Relaxed structures: amorphous Pb31Si21La19Te29 oxide

A learned potential made each cell by melting and quenching, and DFT then relaxed it at 0 K.

A cell of the glass, with its volume free (La8O62Pb12Si8Te11), relaxed in r2SCAN+rVV10:
101
Lattice="11.9571 0 0 0 11.9571 0 0 0 11.9571" pbc="T T T"
Si 10.968 4.11 0.21
O 1.694 5.559 0.233
Te 9.333 1.182 0.301
O 9.557 3.239 0.265
La 0.915 11.468 0.367
La 8.061 8.597 0.528
La 3.928 8.682 0.645
O 8.801 10.988 0.617
La 6.311 11.828 0.613
O 10.716 5.608 0.727
O 0.095 3.264 1.147
O 5.344 6.706 1.054
O 3.936 11.113 1.116
O 2.157 1.123 1.403
O 1.779 9.428 1.418
O 4.852 1.505 1.639
O 8.408 1.354 1.935
O 3.417 4.215 1.875
Si 3.56 0.511 1.958
O 6.381 4.445 2.01
Te 1.886 5.235 2.045
O 11.349 10.138 2.075
O 11.429 0.749 2.204
Te 0.307 8.519 2.155
O 7.539 6.781 2.314
O 2.63 6.971 2.339
Si 6.038 6.003 2.363
O 6.927 10.345 2.503
Pb 8.832 4.063 2.679
O 9.265 8.613 2.79
Te 0.356 2.255 2.905
O 4.72 8.896 3
La 9.348 11.082 2.984
Pb 4.926 3.154 3.176
O 3.436 0.341 3.562
Si 8.349 7.54 3.552
Si 6.044 9.572 3.599
O 10.772 2.976 3.746
O 5.375 6.126 3.84
O 0.876 8.599 3.944
O 7.089 8.411 4.262
O 9.024 6.391 4.441
Pb 3.133 7.839 4.361
Te 0.761 11.082 4.389
O 7.881 3.1 4.659
O 0.626 1.033 4.772
O 5.632 10.479 4.912
O 10.988 10.778 5.108
O 8.191 11.263 5.067
Pb 9.89 1.602 5.595
La 3.652 0.589 5.791
O 1.904 10.689 5.835
Si 6.741 11.355 5.789
O 6.1 0.874 5.981
Pb 6.075 7.054 6.003
O 3.18 2.861 6.098
Te 6.86 3.341 6.192
O 1.602 6.157 6.174
O 7.247 5.19 6.515
O 10.845 7.576 6.478
O 8.222 7.673 6.536
Te 1.184 2.76 6.643
Te 9.444 6.237 6.608
La 9.315 9.86 6.918
Te 0.879 7.567 7.204
O 6.978 10.657 7.234
O 11.227 2.395 7.252
O 8.185 2.658 7.331
Pb 3.323 5.044 7.336
O 1.702 1.13 7.474
O 3.923 11.551 8.069
O 9.375 0.059 8.19
O 1.656 3.781 8.185
O 2.859 7.679 8.181
Pb 1.397 10.903 8.264
O 11.069 9.628 8.532
Pb 7.311 0.747 8.581
O 9.214 6.366 8.621
O 0.318 6.603 8.666
O 8.083 8.853 9.011
Pb 10.4 1.923 9.195
Pb 5.825 9.406 9.372
Te 3.873 0.746 9.544
O 3.025 5.524 9.703
Si 3.096 7.172 9.728
Si 8.584 7.442 9.661
Te 10.446 10.313 10.172
O 11.572 11.906 10.163
O 4.638 7.467 10.253
O 5.283 11.847 10.4
O 2.43 11.88 10.38
Pb 1.909 3.72 10.638
O 11.645 4.193 10.673
O 7.422 6.882 10.662
O 2.173 7.925 10.816
O 9.71 7.935 10.768
La 11.882 6.904 10.913
O 7.847 1.243 11.114
Pb 5.667 5.558 11.063
O 11.787 9.494 11.228
O 6.155 9.537 11.716

A cell of the glass, with its volume free (La6O59Pb12Si8Te11), relaxed in r2SCAN+rVV10:
96
Lattice="11.7607 0 0 0 11.7607 0 0 0 11.7607" pbc="T T T"
O 6.07 4.914 0.033
O 9.074 4.564 0.102
O 2.607 7.976 0.106
O 2.215 0.081 0.189
La 7.787 6.782 0.184
O 4.139 10.117 0.453
O 3.563 4.914 0.552
O 5.383 7.593 0.782
O 11.121 9.97 0.79
Pb 1.471 6.08 0.859
Si 10.606 8.484 1.137
O 9.61 2.128 1.213
Te 10.369 3.832 1.293
La 1.647 9.9 1.583
O 0.131 7.791 1.865
O 9.173 8.377 1.882
O 0.18 0.309 2.143
La 4.909 5.484 2.412
O 7.365 6.106 2.392
O 9.346 4.26 2.833
O 2.512 6.364 2.854
Te 1.545 1.301 3.014
O 0.126 3 3.075
O 2.57 11.426 3.148
Pb 5.121 1.758 3.244
O 6.632 3.832 3.291
Si 7.905 4.866 3.279
Pb 5.386 9.048 3.362
Pb 10.081 0.193 3.713
O 2.397 8.916 3.724
O 7.513 9.474 3.928
O 4.121 3.798 4.086
Te 8.961 8.304 4.082
O 0.093 5.481 4.172
Te 1.518 7.267 4.214
O 10.292 9.675 4.234
O 5.302 11.228 4.276
Si 0.187 3.9 4.443
O 5.325 6.518 4.509
O 0.589 0.755 4.639
O 8.12 5.249 4.833
O 3.244 1.529 4.876
Si 3.182 3.111 5.242
O 1.633 3.598 5.213
O 6.275 1.757 5.354
La 2.837 10.778 5.429
O 10.784 3.437 5.484
O 2.828 6.639 5.539
Si 4.415 7.153 5.709
O 4.542 8.764 5.654
La 6.122 4.368 5.784
Te 6.241 11.683 5.854
O 10.235 0.403 6.077
Pb 9.996 5.498 6.142
O 8.803 8.287 6.069
O 1.5 8.981 6.528
Te 11.749 1.385 6.648
O 3.868 3.501 6.666
Pb 10.574 9.609 6.768
O 4.728 11.588 6.913
O 4.861 6.34 7.053
O 1.158 11.703 7.132
O 7.631 5.137 7.377
Pb 7.383 7.572 7.982
O 1.168 6.587 8.099
La 3.145 5.073 8.234
Te 1.978 8.297 8.188
O 8.943 10.647 8.39
Te 8.844 0.805 8.538
O 10.716 1.175 8.532
O 9.906 4.571 8.49
O 9.774 8.024 8.68
Si 8.295 4.681 8.814
Pb 4.595 1.444 9.085
O 2.262 1.97 9.314
O 7.684 3.272 9.324
O 0.709 9.126 9.25
Pb 1.18 11.502 9.523
Pb 11.173 5.924 9.732
O 7.987 6.001 9.725
O 3.446 11.065 9.756
O 4.348 3.844 9.933
O 1.553 4.531 9.987
Te 9.558 9.272 10.073
O 4.311 6.384 10.219
O 8.628 0.802 10.375
O 7.794 8.824 10.446
Te 1.962 2.943 10.927
Si 4.625 4.988 11.06
Te 4.333 8.322 11.174
O 4.739 0.947 11.339
O 0.149 2.586 11.293
O 10.2 7.77 11.423
Si 3.695 11.479 11.351
Pb 7.375 2.781 11.487
Pb 10.776 0.577 11.741

A cell of the glass, with its volume free (La8O62Pb12Si8Te11), relaxed in r2SCAN+rVV10:
101
Lattice="11.8456 0 0 0 11.8456 0 0 0 11.8456" pbc="T T T"
O 4.645 2.086 0.091
Te 11.324 4.092 0.296
O 6.319 11.404 0.351
O 9.674 4.925 0.532
O 2.738 9.78 0.501
Te 1.403 6.574 0.602
O 0.216 11.609 0.707
Si 5.144 3.456 0.833
O 8.023 9.471 0.879
O 0.098 7.876 0.994
O 8.749 0.197 1.23
Si 7.525 10.967 1.351
O 6.571 3.022 1.501
O 1.728 1.948 1.644
O 7.413 5.622 1.63
O 0.184 5.271 1.765
O 4.176 4.214 1.855
La 9.631 7.084 2.02
O 4.719 8.516 2.137
Te 3.083 9.419 2.314
Te 0.589 0.65 2.387
O 10.919 1.742 2.407
Te 8.057 4.056 2.523
O 3.536 11.21 2.671
Pb 5.28 0.811 2.918
O 7.18 10.944 2.947
Pb 2.497 3.968 3.248
O 7.865 7.77 3.31
Pb 9.013 0.871 3.413
La 5.877 6.659 3.442
O 9.37 5.21 3.605
O 10.361 10.908 3.712
O 6.938 4.264 4.032
O 10.641 8.342 4.009
O 3.597 2.186 4.148
O 3.893 5.777 4.449
Si 11.201 9.794 4.587
O 0.975 9.927 4.583
La 8.245 9.442 4.682
Pb 11.613 6.115 4.762
O 1.016 2.112 4.997
O 4.826 0.257 5.204
O 5.978 8.611 5.266
Te 2.982 0.911 5.401
O 1.759 6.981 5.509
Te 11.139 2.059 5.718
Si 3.208 6.25 5.832
La 8.548 4.755 5.946
O 10.917 3.878 5.994
O 6.654 6.152 6.053
O 10.701 9.902 6.154
O 8.142 11.54 6.253
O 8.46 2.37 6.625
Pb 1.494 9.036 6.551
O 10.374 6.538 6.726
O 3.966 7.453 6.668
Pb 5.123 3.282 6.801
Pb 5.608 10.867 6.817
O 3.239 1.975 6.929
O 3.134 5.013 6.916
Te 6.239 7.746 6.953
O 8.053 8.518 6.953
Si 7.859 0.98 7.222
O 11.552 1.698 7.539
O 3.413 10.842 7.461
O 6.253 1.178 7.558
O 0.854 6.16 8.221
La 9.392 10.114 8.182
Pb 1.621 3.776 8.338
Te 0.976 0.283 8.413
O 8.71 4.69 8.419
Te 10.915 6.602 8.549
O 8.406 0.515 8.722
O 11.206 8.455 8.816
La 3.132 6.846 8.944
Si 3.566 10.482 9.038
Te 9.403 3.075 9.086
O 5.195 3.154 9.112
O 5.274 5.884 9.258
O 4.059 8.973 9.287
O 11.356 11.347 9.265
O 2.039 10.71 9.622
O 1.434 1.542 9.7
Si 4.748 4.501 9.911
O 4.617 11.416 9.874
O 3.119 4.609 9.968
O 7.635 9.329 10.036
O 10.814 3.843 10.119
La 6.285 1.279 10.188
O 8.101 2.936 10.452
O 1.807 7.557 10.819
Pb 7.783 5.545 10.957
La 0.467 9.513 11.035
O 9.935 10.112 11
O 0.523 5.405 11.162
Si 8.681 9.083 11.246
Pb 5.437 9.365 11.278
Pb 10.207 0.574 11.366
O 5.449 4.476 11.409
O 9.165 7.563 11.474
Pb 2.807 0.717 11.675

A cell of the glass, with its volume free (La8O62Pb12Si8Te11), relaxed in r2SCAN+rVV10:
101
Lattice="12.2225 0 0 0 12.2225 0 0 0 12.2225" pbc="T T T"
Si 7.258 10.251 0.249
O 3.173 12.075 0.371
O 7.956 5.515 0.514
O 12.087 7.488 0.632
O 3.983 4.841 0.719
La 10.429 5.625 0.848
O 0.815 4.347 0.878
O 7.649 8.836 0.875
O 7.859 11.5 1.201
La 3.577 9.902 1.346
O 10.241 3.228 1.381
O 5.649 1.017 1.459
O 1.051 9.764 1.57
La 11.344 11.684 1.593
Pb 2.238 6.022 1.69
Si 12.049 8.718 1.734
O 10.664 9.562 1.654
La 6.101 4.568 1.847
O 0.982 0.959 1.89
Te 2.877 0.973 1.882
Te 6.758 0.06 2.579
O 7.697 2.98 2.57
O 9.616 0.853 2.683
O 6.249 6.921 2.673
O 5.749 10.741 2.827
Pb 0.439 3.274 2.948
O 9.662 6.832 2.877
Te 9.477 2.67 3.005
O 2.486 4.139 3.031
O 11.763 5.419 2.951
Pb 8.152 8.522 3.052
O 2.994 11.721 3.067
O 12.07 7.985 3.247
O 4.037 8.613 3.204
O 4.945 3.247 3.698
Si 11.084 6.695 3.683
Si 5.151 7.509 3.713
O 4.169 6.231 4.091
O 11.675 11.414 4.088
Si 3.373 3.343 4.158
O 2.603 1.941 4.339
O 5.819 8.225 5.007
Pb 4.614 10.149 5.014
La 1.552 0.018 5.111
Pb 1.659 7.851 5.135
O 11.046 6.555 5.269
Pb 6.551 3.09 5.373
O 9.972 9.477 5.43
O 3.307 4.25 5.527
O 2.258 9.952 5.53
Te 10.496 11.269 5.546
Si 4.316 5.533 5.575
O 5.88 5.149 5.748
O 11.827 1.535 5.984
O 5.089 2.255 6.731
O 3.821 6.484 6.78
O 11.838 11.025 6.821
Pb 10.587 7.846 6.95
O 0.536 8.097 7.089
Te 11.317 2.819 7.232
O 2.626 0.115 7.269
Pb 6.084 6.547 7.948
O 4.017 9.989 7.881
O 0.75 3.223 7.973
La 1.528 9.984 8
Te 4.387 11.825 7.957
Si 4.99 2.981 8.17
O 6.065 4.215 8.345
Pb 2.282 5.491 8.32
O 3.473 3.484 8.522
O 10.653 1.808 8.689
Te 7.65 10.209 9.295
O 0.607 11.978 9.338
La 1.978 1.716 9.436
O 5.456 1.961 9.359
O 6.278 11.452 9.357
O 6.825 8.594 9.521
O 4.255 6.636 9.597
Te 11.057 11.502 9.632
O 3.603 12.056 9.672
O 2.075 8.379 9.758
O 11.522 9.696 9.806
O 7.556 5.757 9.935
Pb 7.404 3.521 10.034
Te 3.878 8.342 10.317
Pb 11.927 7.544 10.537
O 1.992 4.725 10.75
Pb 10.474 2.324 11.047
O 11.493 4.82 11.049
O 0.471 2.519 11.125
O 8.196 10.519 11.096
Te 4.138 4.134 11.18
La 5.184 0.606 11.313
O 9.525 7.217 11.31
O 3.42 2.407 11.425
Te 7.68 6.917 11.437
O 10.99 12.183 11.408
Si 0.68 4.11 11.492
O 5.94 3.476 11.812
O 3.521 7.951 12.119
O 5.7 10.528 12.154

A cell of the glass, with its volume free (La6O61Pb12Si8Te12), relaxed in r2SCAN+rVV10:
99
Lattice="11.794 0 0 0 11.794 0 0 0 11.794" pbc="T T T"
O 11.719 11.425 0.098
O 5.955 0.14 0.152
Te 6.89 1.761 0.229
Te 11.449 6.296 0.195
O 3.286 8.439 0.303
O 3.245 11.023 0.269
O 3.818 2.552 0.482
La 8.182 7.972 0.708
O 0.469 4.559 0.942
O 9.77 5.737 0.879
O 8.579 10.405 1.097
Pb 11.004 2.716 1.176
O 3.531 5.182 1.15
La 4.851 9.902 1.626
Te 4.692 3.784 1.762
O 5.65 7.561 1.756
Pb 2.513 1.156 1.92
O 0.247 6.97 1.906
Pb 0.242 9.331 1.91
O 7.383 1.899 2.011
O 7.751 6.49 2.716
O 9.788 8.896 2.747
Si 8.83 10.254 2.699
O 4.67 0.306 2.839
La 1.811 5.109 2.944
O 2.847 9.158 2.95
O 0.591 2.586 3
O 3.452 3.252 3.05
Si 6.177 6.721 3.052
O 7.332 9.663 3.236
O 5.319 5.356 3.32
La 9.947 6.552 3.443
O 9.413 11.5 3.521
O 10.946 4.537 3.948
Pb 8.255 1.926 4.056
O 5.959 7.72 4.349
O 0.459 9.122 4.314
Si 0.018 3.223 4.422
O 1.911 6.827 4.478
Pb 11.664 11.719 4.51
O 5.883 2.693 4.606
Si 6.494 9.239 4.589
O 6.911 0.245 4.651
Te 5.048 0.394 4.66
Te 2.263 8.718 4.671
O 5.147 10.158 4.699
O 1.33 3.913 5.14
O 11.014 2.112 5.256
O 2.275 11.321 5.404
Te 5.393 4.297 5.453
O 7.076 5.084 5.547
O 9.206 7.218 5.458
O 7.391 9.238 5.941
Pb 0.743 5.752 6.537
Si 8.618 8.289 6.5
O 11.354 11.485 6.764
O 9.782 9.358 6.879
Pb 8.754 5.231 7.018
O 2.937 5.538 7.183
O 7.96 2.544 7.309
O 5.489 3.598 7.313
Te 2.165 11.345 7.279
Pb 7.162 0.226 7.395
O 1.455 1.372 7.352
Te 2.582 2.985 7.509
O 3.9 0.186 7.611
O 1.631 7.909 7.556
Si 10.372 10.628 7.718
Pb 10.802 2.067 7.802
O 8.193 7.42 7.799
O 1.007 3.817 8.102
Te 3.252 7.184 8.1
Si 6.73 3.039 8.239
O 9.193 11.632 8.241
O 7.259 4.384 9.082
O 11.039 10.036 9.072
O 6.224 1.825 9.171
O 3.226 2.579 9.228
Pb 10.422 7.846 9.237
O 6.475 10.817 9.336
Te 6.617 8.984 9.581
O 3.726 9.747 9.622
O 9.849 5.192 9.774
O 2.771 6.633 9.81
O 11.208 1.142 9.864
La 4.387 0.465 9.978
O 1.874 11.775 10.023
O 8.449 9.033 10.102
Te 8.332 4.723 10.708
Si 0.618 0.658 10.824
La 9.582 11.199 10.798
Pb 2.203 3.905 10.896
O 7.481 6.354 10.922
Te 2.391 9.711 10.927
O 8.564 1.412 11.287
O 6.13 8.931 11.401
Pb 4.616 6.768 11.47
O 10.551 8.09 11.642
O 1.101 1.965 11.738

A cell of the glass, with its volume free (La8O62Pb12Si8Te11), relaxed in r2SCAN+rVV10:
101
Lattice="12.0761 0 0 0 12.0761 0 0 0 12.0761" pbc="T T T"
O 8.429 8.635 0.015
Te 10.179 7.285 0.219
O 0.167 0.465 0.415
O 9.811 3.636 0.488
O 11.781 6.097 0.458
La 10.953 10.676 0.481
O 7.334 5.159 0.686
O 5.91 7.958 0.765
Te 3.073 9.559 0.884
Te 7.363 9.717 1.146
Pb 7.406 1.021 1.467
O 6.094 2.703 1.466
O 10.735 8.421 1.597
O 1.348 10.102 1.644
O 2.25 1.563 1.701
O 4.122 10.835 1.728
O 9.33 6.306 1.837
O 8.929 10.602 1.815
Te 8.813 4.43 1.853
La 11.895 2.387 2.111
Pb 3.926 3.759 2.189
O 9.664 1.407 2.64
O 1.369 4.426 2.618
Pb 12.016 6.24 2.835
La 6.65 6.612 2.802
O 7.299 8.89 2.847
O 11.363 11.049 2.895
O 10.594 4.339 2.974
O 4.763 5.616 3.206
Si 0.806 10.513 3.201
Pb 3.67 0.341 3.376
Pb 9.699 9.424 3.652
O 1.754 11.585 3.895
O 0.575 9.169 4.085
Si 1.553 3.89 4.201
O 0.587 2.59 4.264
Te 9.932 0.799 4.417
O 3.151 3.571 4.376
O 8.502 5.897 4.498
O 2.852 7.652 4.463
O 8.633 11.551 4.615
O 8.976 2.235 5.176
Pb 10.187 4.382 5.236
O 1.119 5.139 5.173
O 4.472 11.089 5.249
La 3.995 5.789 5.405
O 6.219 6.714 5.376
Te 1.497 8.112 5.624
Si 7.711 6.348 5.847
Pb 6.66 1.55 5.933
Pb 6.607 9.961 5.961
O 2.19 9.803 6.293
Si 3.734 10.4 6.492
O 8.379 7.634 6.634
O 10.948 6.609 6.791
O 7.977 5.109 6.923
O 0.198 2.943 6.989
O 4.686 9.19 7.044
Pb 1.836 1.359 7.064
O 2.977 4.152 7.1
O 5.581 4.376 7.158
O 2.441 7.152 7.162
O 4.511 1.928 7.267
O 6.584 11.805 7.261
Pb 11.665 10.385 7.452
La 0.861 5.257 7.626
Si 4.306 3.482 7.672
O 7.416 2.593 7.799
Te 10.724 2.294 7.911
Si 7.075 4.171 7.941
O 3.434 11.272 7.869
Te 9.725 7.218 8.061
O 11.717 0.65 8.204
O 10.047 9.046 8.219
O 10.923 4.075 8.697
Pb 5.119 0.359 8.804
La 3.207 8.913 9.042
O 0.745 9.218 8.973
O 2.146 2.097 9.238
O 4.315 3.637 9.303
O 11.663 6.717 9.439
O 7.071 4.657 9.457
Te 8.621 0.786 9.998
O 10.062 2.03 9.962
Si 2.837 3.322 10.012
O 1.87 4.661 10.002
Si 0.331 8.04 10.044
O 5.098 8.363 10.209
O 1.823 7.586 10.571
La 11.341 4.27 10.898
Te 6.154 7.142 11.133
O 7.449 1.683 11.156
O 11.437 8.667 11.201
O 2.87 10.297 11.286
O 9.234 11.713 11.294
La 6.008 3.673 11.364
O 4.788 5.855 11.415
O 3.396 2.962 11.501
O 0.754 2.87 11.907
Pb 2.414 5.888 11.914
Te 1.839 1.266 11.967
